Relaxed surfaces of Sr7In3N2 (Cmmm)

Miller indices refer to the conventional cell with roughly a = 5.3 Å, b = 26.3 Å, c = 5.3 Å. A slab's termination, or an adsorbate's site, needn't be the most stable one. Unless it was free, the lattice is the bulk crystal's, which may come from another functional.

A (100) slab (24 In, 16 N and 56 Sr atoms), relaxed in r2SCAN with the first 48 atoms held:
96
Lattice="10.4882 0 0 0 26.2627 0 0 0 23.2325" pbc="T T F"
Sr 0 0 10.311
Sr 5.244 0 10.311
Sr 2.622 2.639 10.311
Sr 7.866 2.639 10.311
N 0 2.719 10.311
N 5.244 2.719 10.311
Sr 0 5.196 10.311
Sr 5.244 5.196 10.311
In 2.622 7.561 10.311
In 7.866 7.561 10.311
Sr 0 10.453 10.311
Sr 5.244 10.453 10.311
In 2.622 13.131 10.311
In 7.866 13.131 10.311
Sr 0 15.809 10.311
Sr 5.244 15.809 10.311
In 2.622 18.701 10.311
In 7.866 18.701 10.311
Sr 0 21.067 10.311
Sr 5.244 21.067 10.311
N 0 23.544 10.311
N 5.244 23.544 10.311
Sr 2.622 23.624 10.311
Sr 7.866 23.624 10.311
In 2.622 0 12.922
In 7.866 0 12.922
Sr 0 2.678 12.922
Sr 5.244 2.678 12.922
In 2.622 5.57 12.922
In 7.866 5.57 12.922
Sr 0 7.936 12.922
Sr 5.244 7.936 12.922
N 0 10.413 12.922
N 5.244 10.413 12.922
Sr 2.622 10.492 12.922
Sr 7.866 10.492 12.922
Sr 0 13.131 12.922
Sr 5.244 13.131 12.922
N 0 15.85 12.922
Sr 2.622 15.77 12.922
N 5.244 15.85 12.922
Sr 7.866 15.77 12.922
Sr 0 18.327 12.922
Sr 5.244 18.327 12.922
In 2.622 20.693 12.922
In 7.866 20.693 12.922
Sr 0 23.585 12.922
Sr 5.244 23.585 12.922
Sr 0 7.975 7.5
Sr 5.244 7.975 7.5
Sr 0 18.287 7.5
Sr 5.244 18.287 7.5
Sr 0 2.722 7.742
Sr 5.244 2.722 7.742
Sr 2.622 10.537 7.714
Sr 7.866 10.537 7.714
Sr 0 13.131 7.709
Sr 5.244 13.131 7.709
Sr 2.622 15.725 7.714
Sr 7.866 15.725 7.714
Sr 0 23.541 7.742
Sr 5.244 23.541 7.742
N 0 10.41 7.808
N 5.244 10.41 7.808
N 0 15.853 7.808
N 5.244 15.853 7.808
In 2.622 0 7.907
In 7.866 0 7.907
In 2.622 5.6 8.005
In 7.866 5.6 8.005
In 2.622 20.662 8.005
In 7.866 20.662 8.005
In 2.622 7.531 15.228
In 7.866 7.531 15.228
In 2.622 18.732 15.228
In 7.866 18.732 15.228
In 2.622 13.131 15.326
In 7.866 13.131 15.326
N 0 2.722 15.424
N 5.244 2.722 15.424
N 0 23.541 15.424
N 5.244 23.541 15.424
Sr 0 0 15.523
Sr 5.244 0 15.523
Sr 2.622 2.594 15.518
Sr 7.866 2.594 15.518
Sr 0 10.41 15.49
Sr 5.244 10.41 15.49
Sr 0 15.853 15.49
Sr 5.244 15.853 15.49
Sr 2.622 23.669 15.518
Sr 7.866 23.669 15.518
Sr 0 5.156 15.733
Sr 5.244 5.156 15.733
Sr 0 21.107 15.733
Sr 5.244 21.107 15.733

A (041) slab (24 In, 16 N and 56 Sr atoms), relaxed in r2SCAN:
96
Lattice="10.4434 0 0 2.6108 16.8058 0 0 0 31.7901" pbc="T T F"
Sr 2.593 16.624 7.935
Sr 10.412 3.638 8.17
Sr 5.237 3.27 8.291
Sr 5.205 7.215 8.413
Sr 10.466 7.4 8.475
Sr 5.473 14.633 9.109
Sr 10.049 14.642 9.095
N 2.773 14.821 9.345
In 10.318 10.613 9.464
In 5.262 10.459 9.578
In 2.461 1.631 9.708
In 7.959 1.597 9.724
N 5.22 5.219 9.778
N 10.436 5.378 9.807
N 7.801 14.581 9.771
Sr 2.614 5.246 10.194
Sr 7.822 5.27 10.22
In 2.622 8.991 10.243
In 7.816 8.989 10.237
Sr 2.606 12.612 10.283
Sr 7.79 12.595 11.001
Sr 7.78 16.505 11.214
Sr 2.627 16.12 11.479
Sr 10.439 3.124 11.821
Sr 5.214 3.286 11.927
Sr 10.47 6.982 12.17
Sr 5.19 7.089 12.156
Sr 10.613 10.643 12.744
Sr 5.055 10.725 12.869
In 5.177 14.164 13.17
In 10.454 14.102 13.254
Sr 7.822 1.157 13.41
Sr 2.6 1.214 13.476
N 5.21 1.194 13.486
N 10.437 1.176 13.51
In 2.609 4.91 13.79
In 7.824 4.933 13.792
Sr 7.837 8.654 14.13
N 5.207 8.649 14.189
N 10.457 8.647 14.168
In 2.574 12.684 14.322
Sr 2.607 8.476 14.371
In 7.875 12.477 14.515
Sr 7.833 15.991 14.954
Sr 2.595 16.12 15.152
Sr 10.375 2.968 15.402
Sr 5.265 2.831 15.503
Sr 5.327 6.501 15.862
Sr 10.332 6.585 15.923
Sr 10.395 10.255 16.281
Sr 5.285 10.119 16.381
Sr 5.232 13.773 16.631
Sr 10.438 13.902 16.831
In 7.784 0.611 17.268
Sr 2.609 4.61 17.412
In 2.642 0.403 17.462
N 5.203 4.44 17.616
N 10.453 4.437 17.594
Sr 7.823 4.433 17.654
In 2.608 8.177 17.994
In 7.836 8.154 17.991
Sr 2.616 11.872 18.307
N 5.223 11.91 18.273
N 10.45 11.892 18.298
Sr 7.838 11.93 18.373
In 7.817 15.792 18.529
In 2.652 15.726 18.613
Sr 10.603 2.361 18.913
Sr 5.047 2.445 19.04
Sr 10.47 5.997 19.629
Sr 5.189 6.105 19.615
Sr 10.446 9.801 19.857
Sr 5.221 9.963 19.963
Sr 5.201 13.772 20.305
Sr 10.493 13.387 20.57
Sr 7.87 0.491 20.78
Sr 2.615 0.475 21.499
In 2.596 4.096 21.542
In 7.844 4.097 21.546
Sr 2.602 7.84 21.591
Sr 7.838 7.817 21.563
N 5.223 7.709 21.976
N 10.44 7.866 22.006
N 10.472 15.311 22.012
In 2.755 11.456 22.077
In 7.701 11.49 22.059
In 10.401 2.629 22.203
In 5.345 2.473 22.322
N 5.054 15.072 22.439
Sr 8.225 15.25 22.69
Sr 12.801 15.262 22.674
Sr 5.195 5.687 23.309
Sr 10.453 5.871 23.372
Sr 10.422 9.815 23.494
Sr 5.249 9.45 23.614
Sr 5.235 13.269 23.85

A (021) slab (18 In, 12 N and 42 Sr atoms), relaxed in r2SCAN with the first 34 atoms held:
72
Lattice="5.2217 0 0 0 28.2795 0 0 0 30.481" pbc="T T F"
N 0 1.365 12.122
Sr 2.611 1.403 12.107
Sr 0 15.543 12.107
N 2.611 15.505 12.122
Sr 0 7.313 12.57
Sr 2.611 21.453 12.57
Sr 2.611 13.204 13.041
Sr 0 27.344 13.041
In 2.611 4.862 13.549
In 0 19.002 13.549
Sr 0 10.66 14.057
Sr 2.611 24.8 14.057
Sr 0 2.411 14.528
Sr 2.611 16.551 14.528
Sr 2.611 8.322 14.991
N 0 8.359 14.976
Sr 0 22.462 14.991
N 2.611 22.499 14.976
In 0 13.829 15.615
In 2.611 27.969 15.615
Sr 0 5.835 15.984
Sr 2.611 19.975 15.984
In 2.611 11.98 16.353
In 0 26.12 16.353
N 0 3.31 16.992
Sr 2.611 3.348 16.977
N 2.611 17.45 16.992
Sr 0 17.487 16.977
Sr 0 9.258 17.44
Sr 2.611 23.398 17.44
Sr 0 1.01 17.911
Sr 2.611 15.149 17.911
In 2.611 6.807 18.419
In 0 20.947 18.419
Sr 0 5.201 7.921
Sr 2.611 19.341 7.921
In 2.611 3.105 9.042
In 0 17.245 9.042
Sr 0 8.998 9.222
Sr 2.611 23.138 9.222
Sr 0 0.502 9.718
Sr 2.611 14.641 9.718
N 0 6.648 9.886
N 2.611 20.787 9.886
Sr 2.611 6.491 10.225
Sr 0 20.631 10.225
In 0 12.047 10.943
In 2.611 26.187 10.943
Sr 0 3.841 11.284
In 2.611 10.137 11.305
Sr 2.611 17.981 11.284
In 0 24.277 11.305
Sr 0 12.544 19.294
Sr 2.611 26.684 19.294
Sr 0 4.37 19.38
Sr 2.611 18.51 19.38
N 0 10.138 19.766
N 2.611 24.278 19.766
Sr 2.611 10.261 20.004
Sr 0 24.401 20.004
In 2.611 1.783 20.736
In 0 15.923 20.736
Sr 0 7.793 20.808
Sr 2.611 21.933 20.808
In 0 0.09 21.037
In 2.611 14.23 21.037
N 0 5.215 21.741
N 2.611 19.355 21.741
Sr 2.611 5.411 21.787
Sr 0 19.55 21.787
Sr 0 3.067 22.785
Sr 2.611 17.207 22.785

A (010) slab (6 In, 4 N and 14 Sr atoms), relaxed in r2SCAN with the first 4 atoms held:
24
Lattice="5.2217 0 0 0 10.4882 0 0 0 25.8922" pbc="T T F"
In 2.611 2.622 12.622
In 2.611 7.866 12.622
Sr 0 0 12.997
Sr 0 5.244 12.997
Sr 0 0 7.662
Sr 2.611 2.622 7.676
Sr 0 5.244 7.662
Sr 2.611 7.866 7.676
N 2.611 0 7.93
N 2.611 5.244 7.93
Sr 2.611 0 10.312
Sr 2.611 5.244 10.312
In 0 2.622 10.62
In 0 7.866 10.62
Sr 2.611 0 15.45
Sr 2.611 5.244 15.45
Sr 0 2.622 15.462
Sr 0 7.866 15.462
N 0 0 15.551
N 0 5.244 15.551
In 2.611 2.622 17.904
In 2.611 7.866 17.904
Sr 0 0 18.073
Sr 0 5.244 18.073

A (110) slab (12 In, 8 N and 28 Sr atoms), relaxed in r2SCAN with the first 18 atoms held:
48
Lattice="10.4882 0 0 0 13.3884 0 0 0 25.0789" pbc="T T F"
In 2.622 7.416 10.649
In 7.866 7.416 10.649
Sr 0 10.253 11.213
Sr 5.244 10.253 11.213
In 2.622 12.879 11.735
In 7.866 12.879 11.735
Sr 0 2.118 12.258
Sr 5.244 2.118 12.258
In 2.622 4.954 12.821
In 7.866 4.954 12.821
Sr 0 7.274 13.283
Sr 5.244 7.274 13.283
N 0 9.704 13.766
N 5.244 9.704 13.766
Sr 2.622 9.782 13.781
Sr 7.866 9.782 13.781
Sr 0 12.37 14.296
Sr 5.244 12.37 14.296
Sr 0 8.559 7.762
Sr 5.244 8.559 7.762
In 2.622 6.404 7.973
In 7.866 6.404 7.973
Sr 2.622 10.87 8.728
Sr 7.866 10.87 8.728
N 0 10.747 8.753
N 5.244 10.747 8.753
Sr 0 0.027 9.212
Sr 5.244 0.027 9.212
Sr 2.622 2.607 9.612
Sr 7.866 2.607 9.612
N 0 2.525 9.873
N 5.244 2.525 9.873
Sr 0 4.995 9.964
Sr 5.244 4.995 9.964
Sr 2.622 1.623 14.848
Sr 7.866 1.623 14.848
N 0 1.744 15.222
N 5.244 1.744 15.222
Sr 0 4.205 15.483
Sr 5.244 4.205 15.483
In 2.622 6.553 15.451
In 7.866 6.553 15.451
Sr 0 9.242 16.286
Sr 5.244 9.242 16.286
In 2.622 11.897 16.636
In 7.866 11.897 16.636
Sr 0 0.743 17.425
Sr 5.244 0.743 17.425

A (001) slab (6 In, 4 N and 14 Sr atoms, net moment 1 μB), relaxed in r2SCAN with the first 12 atoms held:
24
Lattice="5.2217 0 0 2.6108 13.1314 0 0 0 23.2662" pbc="T T F"
In 2.611 0 10.322
Sr 5.222 2.639 10.322
In 2.611 5.57 10.322
In 5.222 7.561 10.322
Sr 2.611 10.492 10.322
Sr 0 0 12.944
Sr 2.611 2.678 12.944
N 5.222 2.719 12.944
Sr 5.222 5.196 12.944
Sr 2.611 7.936 12.944
N 2.611 10.413 12.944
Sr 5.222 10.453 12.944
Sr 0 0 7.72
Sr 2.611 2.553 7.667
Sr 5.222 5.055 7.703
Sr 2.611 8.076 7.703
Sr 5.222 10.578 7.667
N 5.222 2.656 7.851
N 2.611 10.475 7.851
In 2.611 0 15.357
In 2.611 5.64 15.359
In 5.222 7.492 15.359
Sr 5.222 2.657 15.521
Sr 2.611 10.474 15.521

A (151) slab (24 In, 16 N and 56 Sr atoms), relaxed in r2SCAN with the first 44 atoms held:
96
Lattice="14.8009 0 0 -5.59 16.0625 0 0 0 27.3936" pbc="T T F"
In -1.921 15.771 12.002
In 5.479 15.771 12.002
Sr 7.369 0.014 12.217
Sr 14.769 0.014 12.217
Sr 1.81 3.138 12.155
Sr 9.211 3.138 12.155
Sr 5.511 3.17 12.177
Sr 12.911 3.17 12.177
In -0.048 6.393 12.184
Sr 3.653 6.393 12.184
In 7.353 6.393 12.184
Sr 11.053 6.393 12.184
Sr -1.906 9.648 12.214
Sr 1.795 9.616 12.192
Sr 5.495 9.648 12.214
Sr 9.195 9.616 12.192
Sr -0.063 12.771 12.152
Sr 7.337 12.771 12.152
In -3.764 13.077 12.367
In 3.637 13.077 12.367
N -0.032 2.039 13.644
N 7.369 2.039 13.644
N 3.653 8.615 13.75
N 11.053 8.615 13.75
In 1.795 13.64 15.026
In 9.195 13.64 15.026
Sr 1.826 1.039 15.202
Sr 5.527 1.007 15.179
Sr 9.227 1.039 15.202
Sr 12.927 1.007 15.179
Sr -0.032 4.262 15.209
In 3.669 4.262 15.209
Sr 7.369 4.262 15.209
In 11.069 4.262 15.209
Sr -1.89 7.485 15.217
Sr 1.81 7.517 15.239
Sr 5.511 7.485 15.217
Sr 9.211 7.517 15.239
Sr 3.653 10.64 15.177
Sr 11.053 10.64 15.177
Sr -1.906 13.946 15.242
Sr 5.495 13.946 15.242
In -0.048 10.946 15.392
In 7.353 10.946 15.392
Sr 1.103 11.985 8.95
Sr 8.504 11.985 8.95
Sr 3.549 2.105 9.089
Sr 10.949 2.105 9.089
In -0.249 1.997 9.212
In 7.151 1.997 9.212
Sr 5.289 5.275 9.172
Sr 12.69 5.275 9.172
In 3.334 8.468 9.225
In 10.734 8.468 9.225
Sr -0.336 8.731 9.232
Sr 7.065 8.731 9.232
Sr 1.673 5.287 9.288
Sr 9.074 5.287 9.288
Sr -4.088 15.026 9.274
Sr 3.313 15.026 9.274
In -0.353 15.296 9.468
In 7.048 15.296 9.468
Sr -2.652 11.743 9.593
Sr 4.748 11.743 9.593
N 3.539 4.184 10.395
N 10.94 4.184 10.395
N -0.464 10.843 10.466
N 6.936 10.843 10.466
N 2.519 13.078 10.492
N 9.92 13.078 10.492
N -4.488 13.639 16.902
N 2.912 13.639 16.902
N -1.505 15.874 16.928
N 5.896 15.874 16.928
N 0.081 6.47 16.999
N 7.482 6.47 16.999
Sr 0.683 14.974 17.801
Sr 8.084 14.974 17.801
In -1.616 11.421 17.926
In 5.784 11.421 17.926
Sr 1.948 5.368 18.106
Sr 9.348 5.368 18.106
Sr 2.119 11.691 18.119
Sr 9.519 11.691 18.119
Sr 3.957 1.924 18.161
Sr 11.357 1.924 18.161
In 0.287 2.187 18.169
In 7.688 2.187 18.169
Sr -1.669 5.38 18.222
Sr 5.732 5.38 18.222
In 3.87 8.658 18.182
In 11.271 8.658 18.182
Sr 0.072 8.55 18.304
Sr 7.473 8.55 18.304
Sr -3.072 14.732 18.444
Sr 4.328 14.732 18.444
